Relaxed structures from a DFT study of Fe on Mo's site beside an adatom of H in free-standing monolayer 2H-MoS2

They can include metastable forms and reference structures, such as a clean host or a free molecule. Learned potentials proposed many of the starting structures, and made any amorphous part.

A slab (FeHMo35S72, charge +2, net moment 1 μB), relaxed in r2SCAN+rVV10:
109
Lattice="19.0338 0 0 -9.5169 16.4837 0 0 0 19" pbc="T T F"
S 0.031 1.822 7.31
S 3.2 1.847 7.284
S 6.365 1.839 7.298
S 9.53 1.834 7.318
S 12.696 1.827 7.347
S -1.588 4.553 7.322
S 1.596 4.598 7.291
S 4.776 4.591 7.298
S 7.944 4.585 7.311
S 11.108 4.577 7.324
S 14.273 4.561 7.33
S -3.179 7.313 7.318
S -0.003 7.323 7.308
S 3.179 7.332 7.309
S 6.354 7.334 7.317
S 9.519 7.33 7.323
S 12.685 7.322 7.321
S -4.772 10.072 7.318
S -1.591 10.069 7.313
S 1.588 10.074 7.319
S 4.763 10.078 7.335
S 7.931 10.08 7.347
S 11.088 10.079 7.33
S -6.367 12.83 7.322
S -3.176 12.818 7.308
S 0.003 12.821 7.32
S 3.18 12.824 7.35
S -7.922 15.598 7.31
S -4.736 15.565 7.291
S -1.577 15.569 7.31
S 1.594 15.568 7.335
S 15.856 1.776 7.378
S 6.349 12.831 7.393
S 9.468 12.842 7.378
S 4.77 15.565 7.393
S 8.006 15.61 7.606
Mo 3.204 0.005 8.842
Fe 0.205 0.117 8.778
Mo 1.607 2.77 8.842
Mo 6.35 0.009 8.858
Mo 9.514 0.004 8.878
Mo 12.673 0.002 8.915
Mo -1.571 2.729 8.89
Mo 14.276 2.747 8.911
Mo 4.776 2.757 8.851
Mo 7.939 2.752 8.867
Mo 11.102 2.75 8.888
Mo 0.007 5.488 8.863
Mo 3.183 5.493 8.858
Mo 6.353 5.498 8.867
Mo 9.522 5.496 8.877
Mo 12.69 5.493 8.883
Mo 15.859 5.48 8.878
Mo -1.59 8.234 8.868
Mo 1.584 8.235 8.868
Mo 4.761 8.236 8.877
Mo 7.934 8.238 8.888
Mo 11.103 8.242 8.883
Mo 14.271 8.238 8.875
Mo -3.18 10.988 8.868
Mo -0.006 10.985 8.873
Mo 3.167 10.981 8.891
Mo 6.339 10.972 8.915
Mo 9.518 10.989 8.91
Mo 12.676 10.993 8.878
Mo -4.76 13.744 8.863
Mo -1.592 13.737 8.868
Mo 1.577 13.734 8.892
Mo 4.744 13.727 8.938
Mo -7.938 13.757 8.889
Mo 7.896 13.688 9.008
Mo 6.287 16.476 9.009
S 0.036 1.771 10.353
S 3.191 1.841 10.402
S 6.35 1.838 10.418
S 9.509 1.836 10.436
S -1.569 4.573 10.429
S 1.598 4.579 10.416
S 4.768 4.579 10.418
S 7.933 4.579 10.428
S 11.101 4.584 10.441
S -3.172 7.32 10.429
S -0.001 7.318 10.423
S 3.17 7.315 10.424
S 6.345 7.316 10.436
S 9.521 7.32 10.441
S 12.691 7.326 10.438
S -4.762 10.075 10.429
S -1.595 10.067 10.425
S 1.572 10.059 10.433
S 11.114 10.064 10.45
S -6.341 12.837 10.429
S -3.179 12.822 10.423
S -0.019 12.814 10.434
S -7.964 15.628 10.352
S -4.752 15.576 10.416
S -1.596 15.57 10.425
S 12.672 1.846 10.463
S 15.86 1.857 10.492
S 14.274 4.591 10.45
S 4.741 10.045 10.451
S 7.935 10.05 10.462
S 3.138 12.799 10.464
S 6.292 12.756 10.509
S 9.54 12.805 10.492
S 1.554 15.565 10.452
S 4.677 15.554 10.509
S 7.81 15.497 10.685
H 7.049 15.058 11.716

A slab (FeHMo35S72, charge +2, net moment 1 μB), relaxed in r2SCAN+rVV10:
109
Lattice="19.0338 0 0 -9.5169 16.4837 0 0 0 19" pbc="T T F"
S 0.027 1.82 7.714
S 3.2 1.847 7.683
S 6.366 1.84 7.697
S 9.533 1.835 7.717
S -1.59 4.552 7.725
S 1.595 4.597 7.691
S 4.777 4.592 7.696
S 7.946 4.587 7.71
S 11.111 4.577 7.725
S 14.275 4.557 7.737
S -3.18 7.313 7.719
S -0.004 7.322 7.707
S 3.18 7.333 7.708
S 6.357 7.336 7.717
S 9.52 7.332 7.725
S 12.684 7.322 7.724
S -4.773 10.072 7.719
S -1.592 10.069 7.713
S 1.589 10.075 7.72
S 4.765 10.082 7.737
S 11.084 10.083 7.737
S -6.369 12.829 7.725
S -3.177 12.818 7.707
S 0.004 12.821 7.72
S -7.926 15.596 7.714
S -4.738 15.566 7.691
S -1.576 15.57 7.708
S 1.598 15.568 7.737
S 12.702 1.827 7.752
S 15.86 1.766 7.796
S 7.934 10.086 7.752
S 3.184 12.827 7.758
S 6.356 12.842 7.815
S 9.46 12.852 7.796
S 4.783 15.565 7.814
S 8.004 15.609 8.035
Mo 3.203 0.008 9.242
Fe 0.198 0.113 9.176
Mo 1.609 2.769 9.242
Mo 4.777 2.757 9.25
Mo 6.35 0.009 9.256
Mo 9.514 0.005 9.277
Mo 12.672 0.004 9.32
Mo -1.574 2.733 9.296
Mo 14.28 2.745 9.321
Mo 7.94 2.753 9.265
Mo 11.104 2.751 9.29
Mo 0.007 5.487 9.263
Mo 3.184 5.493 9.256
Mo 6.354 5.498 9.265
Mo 9.523 5.497 9.278
Mo 12.691 5.493 9.286
Mo 15.859 5.481 9.282
Mo -1.59 8.234 9.268
Mo 1.585 8.235 9.267
Mo 4.762 8.236 9.276
Mo 7.935 8.24 9.29
Mo 11.103 8.243 9.286
Mo 14.271 8.239 9.277
Mo -3.18 10.989 9.268
Mo -0.006 10.985 9.272
Mo 3.166 10.981 9.294
Mo 6.34 10.972 9.321
Mo 9.517 10.993 9.321
Mo 12.677 10.993 9.282
Mo -4.761 13.744 9.263
Mo -1.592 13.738 9.267
Mo 1.577 13.734 9.294
Mo -7.936 13.753 9.296
Mo 4.742 13.726 9.355
Mo 7.902 13.697 9.443
Mo 6.296 16.477 9.443
S 0.033 1.777 10.754
S 3.193 1.843 10.801
S 6.351 1.839 10.816
S 9.509 1.836 10.835
S -1.569 4.578 10.833
S 1.599 4.579 10.815
S 4.769 4.58 10.816
S 7.933 4.58 10.827
S 11.1 4.585 10.843
S -3.171 7.322 10.831
S -0.001 7.319 10.822
S 3.171 7.315 10.823
S 6.345 7.315 10.835
S 9.521 7.32 10.843
S 12.692 7.327 10.841
S -4.76 10.075 10.831
S -1.595 10.068 10.825
S 1.57 10.057 10.834
S -6.336 12.835 10.833
S -3.178 12.823 10.822
S -0.021 12.814 10.834
S -7.961 15.622 10.754
S -4.751 15.578 10.815
S -1.596 15.571 10.823
S 12.671 1.846 10.869
S 15.865 1.862 10.911
S 14.274 4.593 10.855
S 4.739 10.042 10.854
S 7.935 10.049 10.869
S 11.115 10.064 10.855
S 6.282 12.738 10.926
S 3.131 12.796 10.872
S 9.546 12.808 10.911
S 1.55 15.566 10.854
S 4.656 15.554 10.926
S 7.584 15.367 11.28
H 8.752 16.042 11.317

A slab (FeHMo35S72, charge +2, net moment 3 μB), relaxed in r2SCAN+rVV10:
109
Lattice="19.0338 0 0 -9.5169 16.4837 0 0 0 19" pbc="T T F"
S 0.014 1.795 7.325
S 3.202 1.845 7.286
S 6.37 1.838 7.303
S 9.523 1.835 7.326
S -1.596 4.563 7.32
S 1.592 4.588 7.295
S 4.773 4.591 7.306
S 7.939 4.59 7.318
S 11.101 4.583 7.332
S 14.26 4.573 7.342
S -3.179 7.316 7.326
S -0.003 7.316 7.32
S 3.178 7.33 7.318
S 6.352 7.337 7.325
S 9.514 7.336 7.33
S 12.681 7.331 7.328
S -4.764 10.068 7.324
S -1.585 10.065 7.321
S 1.592 10.07 7.329
S 4.763 10.08 7.344
S 11.088 10.082 7.334
S -6.342 12.813 7.322
S -3.158 12.808 7.312
S 0.009 12.814 7.328
S -7.828 15.552 7.267
S -4.698 15.555 7.289
S -1.565 15.565 7.315
S 1.591 15.565 7.345
S 12.678 1.83 7.356
S 15.832 1.8 7.391
S 7.93 10.088 7.353
S 3.182 12.825 7.361
S 6.349 12.839 7.403
S 9.471 12.853 7.377
S 4.76 15.571 7.401
S 8.032 15.645 7.657
Fe 0.355 0.063 8.759
Mo 1.596 2.761 8.842
Mo -6.279 16.472 8.835
Mo 6.366 0.006 8.864
Mo 9.515 0.002 8.886
Mo 12.661 0.006 8.926
Mo 4.779 2.751 8.854
Mo 7.935 2.756 8.874
Mo 11.089 2.754 8.897
Mo 14.256 2.754 8.92
Mo 17.412 2.758 8.891
Mo 0.006 5.474 8.87
Mo 3.177 5.489 8.865
Mo 6.349 5.5 8.874
Mo 9.516 5.502 8.885
Mo 12.68 5.506 8.891
Mo 15.855 5.485 8.887
Mo -1.589 8.234 8.878
Mo 1.585 8.23 8.877
Mo 4.761 8.235 8.886
Mo 7.931 8.246 8.895
Mo 11.099 8.248 8.889
Mo 14.272 8.239 8.883
Mo -3.173 10.983 8.876
Mo 0 10.979 8.883
Mo 3.168 10.981 8.902
Mo 6.339 10.978 8.923
Mo 9.52 10.997 8.913
Mo 12.684 10.988 8.883
Mo -7.913 13.747 8.882
Mo -4.738 13.734 8.865
Mo -1.583 13.733 8.876
Mo 1.576 13.731 8.901
Mo 4.745 13.732 8.949
Mo 15.763 0.014 9.024
Mo 7.895 13.706 9.009
S 0.017 1.717 10.326
S 3.189 1.832 10.396
S 6.351 1.837 10.424
S 9.501 1.837 10.444
S -1.576 4.576 10.443
S 1.593 4.56 10.422
S 4.764 4.574 10.422
S 7.928 4.584 10.436
S 11.093 4.591 10.448
S -3.172 7.323 10.438
S -0.001 7.309 10.428
S 3.17 7.31 10.433
S 6.344 7.318 10.444
S 9.517 7.327 10.448
S 12.685 7.335 10.446
S -4.758 10.073 10.437
S -1.59 10.064 10.435
S 1.576 10.054 10.444
S -6.325 12.828 10.429
S -3.167 12.815 10.431
S -0.015 12.809 10.444
S -7.893 15.596 10.366
S -4.726 15.568 10.42
S -1.588 15.567 10.434
S 12.653 1.849 10.473
S 15.836 1.884 10.501
S 14.26 4.603 10.456
S 4.743 10.046 10.46
S 7.938 10.06 10.468
S 11.112 10.072 10.454
S 3.139 12.8 10.474
S 6.299 12.766 10.516
S 9.544 12.82 10.487
S 1.549 15.563 10.462
S 4.66 15.558 10.529
S 7.81 15.526 10.67
H 7.1 15.081 11.733

A slab (FeHMo35S72, charge +2, net moment 3 μB), relaxed in r2SCAN+rVV10:
109
Lattice="19.0338 0 0 -9.5169 16.4837 0 0 0 19" pbc="T T F"
S 3.203 1.846 7.713
S 6.372 1.84 7.729
S 1.591 4.586 7.723
S 4.774 4.592 7.733
S 7.941 4.592 7.746
S -0.003 7.315 7.749
S 3.179 7.33 7.746
S -3.159 12.807 7.74
S -7.829 15.552 7.698
S -4.698 15.555 7.716
S -1.564 15.565 7.741
S 0.011 1.793 7.756
S 9.527 1.836 7.755
S 12.683 1.83 7.792
S 15.834 1.787 7.839
S -1.598 4.559 7.754
S 11.103 4.583 7.764
S 14.262 4.568 7.778
S -3.18 7.315 7.758
S 6.355 7.34 7.755
S 9.515 7.339 7.762
S 12.68 7.331 7.761
S -4.766 10.067 7.755
S -1.585 10.064 7.751
S 1.593 10.071 7.759
S 4.764 10.083 7.777
S 7.932 10.094 7.789
S 11.084 10.087 7.77
S -6.345 12.812 7.753
S 0.01 12.814 7.758
S 3.186 12.827 7.8
S 9.462 12.863 7.824
S 1.593 15.564 7.776
S 6.354 12.851 7.856
S 4.771 15.569 7.852
S 8.032 15.644 8.121
Fe 0.352 0.062 9.181
Mo 6.367 0.006 9.29
Mo 9.514 0.002 9.314
Mo 1.599 2.759 9.271
Mo 4.78 2.752 9.28
Mo 7.936 2.758 9.301
Mo 11.091 2.754 9.328
Mo 17.411 2.757 9.328
Mo 0.006 5.472 9.3
Mo 3.178 5.489 9.292
Mo 6.35 5.501 9.302
Mo 9.517 5.503 9.315
Mo 12.681 5.506 9.324
Mo 15.855 5.485 9.321
Mo -1.589 8.233 9.307
Mo 1.585 8.23 9.306
Mo 4.761 8.235 9.315
Mo 7.932 8.248 9.327
Mo 11.098 8.25 9.322
Mo 14.272 8.239 9.315
Mo -3.173 10.982 9.305
Mo -0.001 10.978 9.312
Mo 3.166 10.98 9.335
Mo 12.685 10.989 9.315
Mo -7.912 13.746 9.315
Mo -4.738 13.735 9.293
Mo -1.584 13.734 9.304
Mo 1.574 13.73 9.334
Mo -6.277 16.474 9.262
Mo 12.658 0.006 9.361
Mo 14.259 2.751 9.36
Mo 6.338 10.977 9.36
Mo 9.52 11.002 9.353
Mo 4.741 13.731 9.397
Mo 15.768 0.011 9.49
Mo 7.899 13.715 9.476
S 0.017 1.722 10.758
S 3.193 1.833 10.823
S 1.595 4.56 10.849
S 4.765 4.575 10.849
S -7.888 15.593 10.793
S -4.724 15.57 10.846
S 6.353 1.838 10.85
S 9.5 1.837 10.873
S 12.651 1.849 10.908
S 15.839 1.886 10.948
S -1.574 4.579 10.876
S 7.928 4.584 10.864
S 11.092 4.591 10.88
S 14.261 4.604 10.891
S -3.172 7.324 10.87
S 0 7.308 10.857
S 3.17 7.309 10.86
S 6.344 7.318 10.873
S 9.517 7.327 10.879
S 12.686 7.336 10.879
S 4.74 10.042 10.893
S -4.757 10.073 10.868
S -1.591 10.063 10.865
S 1.573 10.051 10.875
S 7.938 10.059 10.904
S 11.114 10.073 10.889
S -6.32 12.828 10.86
S -3.167 12.816 10.859
S -0.019 12.808 10.874
S 3.131 12.795 10.912
S 9.551 12.825 10.936
S -1.589 15.567 10.861
S 1.543 15.563 10.894
S 6.288 12.748 10.964
S 4.635 15.556 10.977
S 7.582 15.398 11.302
H 8.744 16.086 11.28

A slab (FeHMo35S72, net moment 1 μB), relaxed in r2SCAN+rVV10:
109
Lattice="19.0338 0 0 -9.5169 16.4837 0 0 0 19" pbc="T T F"
S 3.185 1.838 7.326
S 1.578 4.587 7.345
S -7.853 15.543 7.309
S -4.705 15.547 7.329
S -0.005 1.799 7.363
S 6.361 1.833 7.351
S 9.525 1.834 7.379
S 12.685 1.83 7.411
S 15.827 1.8 7.44
S -1.601 4.552 7.382
S 4.763 4.589 7.355
S 7.936 4.588 7.373
S 11.102 4.583 7.39
S 14.267 4.572 7.403
S -3.177 7.316 7.384
S -0.004 7.32 7.374
S 3.175 7.331 7.371
S 6.349 7.34 7.38
S 9.515 7.339 7.389
S 12.683 7.33 7.39
S -4.761 10.067 7.381
S -1.582 10.065 7.376
S 1.595 10.075 7.382
S 4.768 10.09 7.397
S 7.932 10.095 7.409
S 11.089 10.087 7.395
S -6.341 12.811 7.371
S -3.155 12.806 7.363
S 0.015 12.816 7.379
S 3.19 12.832 7.411
S 9.473 12.856 7.434
S -1.564 15.562 7.364
S 1.599 15.567 7.394
S 6.366 12.864 7.456
S 4.785 15.582 7.453
S 8.054 15.669 7.673
Fe 0.323 0.081 8.741
Mo 9.516 0 8.935
Mo 4.765 2.746 8.895
Mo 7.929 2.75 8.922
Mo 1.581 2.75 8.88
Mo -3.171 5.491 8.946
Mo -0.001 5.48 8.922
Mo 3.168 5.486 8.913
Mo 6.342 5.498 8.924
Mo 9.513 5.502 8.939
Mo 12.682 5.503 8.949
Mo -4.758 8.241 8.941
Mo -1.587 8.235 8.933
Mo 1.585 8.236 8.929
Mo 4.758 8.241 8.937
Mo 7.929 8.249 8.949
Mo 11.1 8.251 8.947
Mo -6.343 10.991 8.938
Mo -3.168 10.984 8.929
Mo 0.002 10.983 8.934
Mo -7.913 13.742 8.929
Mo -4.738 13.734 8.911
Mo -1.579 13.732 8.925
Mo -6.294 16.46 8.865
Mo -3.157 16.482 8.908
Mo 12.671 0.001 8.974
Mo 17.398 2.733 8.952
Mo 11.092 2.753 8.95
Mo 14.254 2.755 8.978
Mo 3.171 10.988 8.952
Mo 6.345 10.992 8.973
Mo 9.518 11.003 8.97
Mo 1.584 13.735 8.951
Mo 4.75 13.742 8.998
Mo 15.806 0.032 9.075
Mo 7.917 13.744 9.062
S 0.008 1.681 10.354
S 3.169 1.817 10.428
S -7.952 15.623 10.365
S 6.336 1.83 10.464
S 9.498 1.833 10.492
S 12.657 1.843 10.525
S 1.582 4.547 10.466
S -1.574 4.568 10.496
S 4.752 4.566 10.465
S 7.92 4.578 10.483
S 11.091 4.588 10.502
S 14.267 4.602 10.513
S -3.168 7.325 10.497
S 0.002 7.311 10.481
S 3.167 7.309 10.48
S 6.338 7.319 10.492
S 9.514 7.328 10.5
S 12.688 7.335 10.502
S -4.752 10.077 10.493
S -1.585 10.067 10.488
S 1.58 10.06 10.494
S 4.748 10.057 10.508
S 7.935 10.068 10.52
S 11.114 10.078 10.508
S -6.323 12.835 10.479
S -3.166 12.82 10.479
S -0.009 12.813 10.493
S 3.148 12.808 10.522
S 9.555 12.833 10.539
S -4.745 15.568 10.461
S -1.591 15.566 10.479
S 1.556 15.564 10.51
S 15.838 1.887 10.563
S 6.315 12.786 10.558
S 4.683 15.57 10.571
S 7.822 15.541 10.784
H 6.957 15.025 11.691

A slab (FeHMo35S72, net moment 3 μB), relaxed in r2SCAN+rVV10:
109
Lattice="19.0338 0 0 -9.5169 16.4837 0 0 0 19" pbc="T T F"
S 3.186 1.838 7.313
S 6.359 1.831 7.328
S 9.526 1.83 7.349
S 0.016 1.86 7.322
S -1.595 4.575 7.344
S 1.589 4.615 7.314
S 4.766 4.59 7.328
S 7.938 4.582 7.343
S -3.176 7.323 7.349
S -0.004 7.333 7.34
S 3.176 7.339 7.34
S 6.349 7.333 7.349
S -4.762 10.07 7.349
S -1.586 10.072 7.345
S 1.59 10.079 7.35
S -6.352 12.814 7.344
S -3.167 12.812 7.34
S 0.008 12.819 7.35
S -7.898 15.567 7.324
S -4.724 15.551 7.313
S -1.572 15.563 7.34
S 12.691 1.823 7.376
S 15.845 1.796 7.397
S 11.106 4.576 7.356
S 14.273 4.57 7.363
S 9.517 7.329 7.356
S 12.687 7.324 7.355
S 4.762 10.083 7.363
S 7.926 10.078 7.376
S 11.095 10.074 7.364
S 3.186 12.828 7.379
S 6.36 12.84 7.412
S 9.479 12.822 7.397
S 1.596 15.565 7.363
S 4.783 15.57 7.412
S 8.071 15.648 7.653
Fe 0.308 0.177 8.78
Mo 9.516 -0.002 8.907
Mo 7.933 2.746 8.895
Mo 11.099 2.747 8.917
Mo 1.591 2.791 8.858
Mo 4.767 2.751 8.874
Mo 14.267 2.751 8.936
Mo 17.419 2.757 8.909
Mo -3.17 5.496 8.909
Mo 0.003 5.499 8.891
Mo 3.175 5.5 8.886
Mo 6.346 5.495 8.895
Mo 9.517 5.494 8.907
Mo 12.688 5.495 8.913
Mo -4.758 8.241 8.907
Mo -1.588 8.242 8.9
Mo 1.585 8.243 8.899
Mo 4.757 8.24 8.906
Mo 7.93 8.237 8.916
Mo 11.104 8.239 8.913
Mo -6.341 10.989 8.909
Mo -3.173 10.986 8.9
Mo -0.002 10.987 8.904
Mo 3.168 10.984 8.92
Mo 6.333 10.979 8.94
Mo 9.517 10.979 8.936
Mo -4.752 13.736 8.891
Mo -1.585 13.733 8.899
Mo 1.581 13.734 8.92
Mo 11.096 13.706 8.91
Mo -6.302 16.464 8.858
Mo -3.165 16.482 8.886
Mo 3.159 16.477 8.94
Mo 15.804 0.019 9.023
Mo 4.754 13.733 8.961
Mo 7.921 13.676 9.023
S 0.024 1.78 10.364
S 3.171 1.83 10.409
S 6.339 1.832 10.441
S 1.59 4.583 10.443
S 4.757 4.572 10.441
S -7.962 15.614 10.363
S -4.752 15.567 10.444
S 9.506 1.831 10.462
S 12.671 1.838 10.486
S 15.854 1.875 10.512
S -1.573 4.584 10.461
S 7.926 4.575 10.454
S 11.098 4.582 10.468
S 14.273 4.595 10.475
S -3.169 7.328 10.462
S 0 7.324 10.452
S 3.168 7.319 10.453
S 6.34 7.315 10.462
S 9.518 7.319 10.468
S 12.692 7.327 10.467
S -4.754 10.074 10.463
S -1.589 10.071 10.458
S 1.576 10.065 10.464
S 4.742 10.052 10.479
S 7.928 10.053 10.486
S 11.117 10.062 10.475
S -6.333 12.829 10.461
S -3.173 12.82 10.452
S -0.012 12.815 10.464
S 3.149 12.806 10.488
S 6.308 12.769 10.533
S 9.552 12.791 10.513
S -1.593 15.566 10.453
S 1.56 15.563 10.479
S 4.696 15.56 10.533
S 7.863 15.527 10.661
H 7.099 15.085 11.687

A slab (FeHMo35S72, net moment 1 μB), relaxed in r2SCAN+rVV10:
109
Lattice="19.0338 0 0 -9.5169 16.4837 0 0 0 19" pbc="T T F"
S 6.342 7.313 7.748
S 9.524 7.312 7.741
S -4.754 10.067 7.741
S 1.574 10.062 7.75
S 4.741 10.055 7.732
S 7.924 10.053 7.718
S 11.111 10.059 7.724
S -6.333 12.821 7.717
S -3.177 12.828 7.745
S -0.009 12.822 7.746
S 3.152 12.814 7.733
S 6.3 12.781 7.698
S 9.517 12.8 7.697
S 7.873 15.511 7.689
S -7.955 15.586 7.745
S 4.752 15.572 7.746
S 6.339 1.841 7.78
S 9.524 1.834 7.763
S 12.714 1.837 7.772
S 3.151 1.881 7.83
S 15.927 1.855 7.824
S -1.553 4.535 7.847
S 1.58 4.546 7.842
S 4.756 4.579 7.788
S 7.934 4.574 7.762
S 11.117 4.571 7.762
S 14.298 4.562 7.787
S -3.16 7.307 7.771
S 0.001 7.302 7.791
S 3.163 7.314 7.765
S 12.701 7.31 7.751
S -1.588 10.065 7.753
S -4.777 15.597 7.759
S -1.593 15.577 7.757
S 1.584 15.574 7.753
S 0.027 1.668 8.098
Fe 9.425 16.14 9.122
Mo 7.885 13.694 9.237
Mo 3.187 0.048 9.335
Mo 6.342 0 9.321
Mo 9.517 -0.001 9.314
Mo 7.942 2.748 9.323
Mo 11.114 2.743 9.321
Mo 6.355 5.499 9.322
Mo 9.526 5.491 9.31
Mo 12.697 5.49 9.322
Mo -4.758 8.242 9.308
Mo -1.587 8.246 9.326
Mo 1.587 8.248 9.324
Mo 4.759 8.242 9.304
Mo 7.934 8.238 9.29
Mo 11.108 8.238 9.293
Mo -6.348 10.993 9.283
Mo -3.177 10.993 9.299
Mo -0.006 10.991 9.305
Mo 3.165 10.986 9.293
Mo 6.335 10.973 9.275
Mo 9.513 10.978 9.264
Mo -7.927 13.73 9.254
Mo -4.772 13.743 9.296
Mo -1.592 13.74 9.304
Mo 1.581 13.735 9.3
Mo 4.747 13.718 9.282
Mo 3.174 16.48 9.313
Mo 6.34 16.463 9.309
Mo 14.29 2.737 9.352
Mo 4.775 2.76 9.359
Mo -3.169 5.496 9.352
Mo 0.011 5.503 9.386
Mo 3.183 5.515 9.352
Mo -1.574 2.764 9.467
Mo 1.646 2.791 9.48
S 7.976 15.54 10.747
S -8.049 15.619 10.74
S 4.759 10.077 10.847
S 7.933 10.076 10.832
S 11.096 10.08 10.834
S -6.368 12.833 10.838
S 3.169 12.814 10.848
S 6.336 12.8 10.831
S 9.505 12.819 10.8
S 6.372 1.826 10.889
S 9.527 1.827 10.875
S 12.687 1.817 10.885
S 15.855 1.788 10.929
S 4.787 4.603 10.901
S 7.946 4.584 10.874
S 11.106 4.579 10.873
S 14.267 4.579 10.898
S -3.183 7.349 10.882
S 6.356 7.34 10.861
S 9.522 7.333 10.852
S 12.686 7.334 10.863
S 0.001 7.364 10.901
S 3.188 7.36 10.883
S -4.77 10.085 10.851
S -1.594 10.09 10.866
S 1.585 10.089 10.864
S -3.186 12.825 10.852
S -0.005 12.823 10.858
S 4.757 15.537 10.854
S -4.769 15.559 10.873
S -1.587 15.563 10.87
S 1.586 15.559 10.865
S 3.234 1.823 10.952
S -1.61 4.646 10.952
S 1.636 4.671 10.965
H 0.023 0.857 11.24
S 0.034 2.203 11.311

A slab (FeHMo35S72, net moment 3 μB), relaxed in r2SCAN+rVV10:
109
Lattice="19.0338 0 0 -9.5169 16.4837 0 0 0 19" pbc="T T F"
S 7.925 10.057 7.742
S 11.11 10.058 7.742
S -6.317 12.8 7.73
S 6.317 12.8 7.73
S 9.517 12.802 7.73
S 7.922 15.543 7.749
S 6.332 1.838 7.785
S 9.517 1.833 7.772
S 12.702 1.838 7.784
S 3.136 1.866 7.834
S 15.899 1.866 7.833
S 4.746 4.575 7.799
S 7.926 4.574 7.772
S 11.108 4.574 7.772
S 14.288 4.576 7.798
S -3.162 7.315 7.781
S 0 7.304 7.805
S 3.163 7.315 7.781
S 6.338 7.314 7.764
S 9.517 7.314 7.757
S 12.696 7.314 7.763
S -4.748 10.062 7.753
S -1.581 10.066 7.765
S 1.582 10.065 7.765
S 4.748 10.062 7.753
S -3.165 12.821 7.755
S 0 12.821 7.76
S 3.165 12.821 7.755
S -7.922 15.543 7.75
S -4.763 15.581 7.766
S -1.588 15.574 7.765
S 1.588 15.574 7.765
S 4.763 15.581 7.765
S -1.569 4.547 7.85
S 1.57 4.547 7.851
S 0 1.668 8.111
Fe 9.517 16.133 9.202
Mo 3.193 0.019 9.337
Mo 9.517 -0.001 9.323
Mo 15.842 0.019 9.336
Mo 7.932 2.746 9.331
Mo 11.102 2.746 9.33
Mo 6.347 5.495 9.334
Mo 9.517 5.491 9.322
Mo 12.687 5.495 9.333
Mo -4.758 8.242 9.321
Mo -1.587 8.249 9.339
Mo 1.588 8.249 9.339
Mo 4.759 8.242 9.321
Mo 7.93 8.237 9.309
Mo 11.104 8.237 9.308
Mo -6.34 10.981 9.3
Mo -3.17 10.989 9.312
Mo 0 10.992 9.319
Mo 3.17 10.989 9.312
Mo 6.34 10.981 9.3
Mo 9.517 10.976 9.289
Mo -7.898 13.704 9.278
Mo -4.757 13.731 9.308
Mo -1.585 13.738 9.315
Mo 1.585 13.738 9.315
Mo 4.758 13.731 9.307
Mo 7.898 13.704 9.278
Mo -3.172 16.48 9.328
Mo 3.173 16.48 9.327
Mo 4.763 2.75 9.364
Mo 14.271 2.75 9.363
Mo -3.174 5.51 9.363
Mo 0 5.501 9.396
Mo 3.175 5.51 9.364
Mo 1.627 2.785 9.478
Mo 17.407 2.785 9.477
S 9.517 12.812 10.828
S -7.976 15.561 10.794
S 7.976 15.561 10.794
S 3.216 1.811 10.948
S 6.362 1.823 10.895
S 9.517 1.827 10.884
S 12.672 1.823 10.895
S 15.818 1.811 10.947
S 4.776 4.592 10.909
S 7.937 4.58 10.884
S 11.097 4.58 10.884
S 14.258 4.592 10.908
S 6.351 7.335 10.877
S 9.517 7.329 10.868
S 12.683 7.334 10.876
S -3.184 7.355 10.897
S 0 7.363 10.912
S 3.184 7.355 10.897
S -4.761 10.079 10.866
S -1.588 10.089 10.88
S 1.589 10.089 10.88
S 4.762 10.079 10.867
S 7.934 10.073 10.854
S 11.1 10.073 10.854
S -6.341 12.81 10.86
S -3.173 12.82 10.867
S 0 12.824 10.872
S 3.174 12.82 10.866
S 6.341 12.81 10.859
S -4.758 15.55 10.882
S -1.584 15.562 10.879
S 1.585 15.562 10.878
S 4.758 15.55 10.881
S -1.621 4.658 10.971
S 1.622 4.658 10.972
H -0.001 0.801 11.227
S 0 2.154 11.27
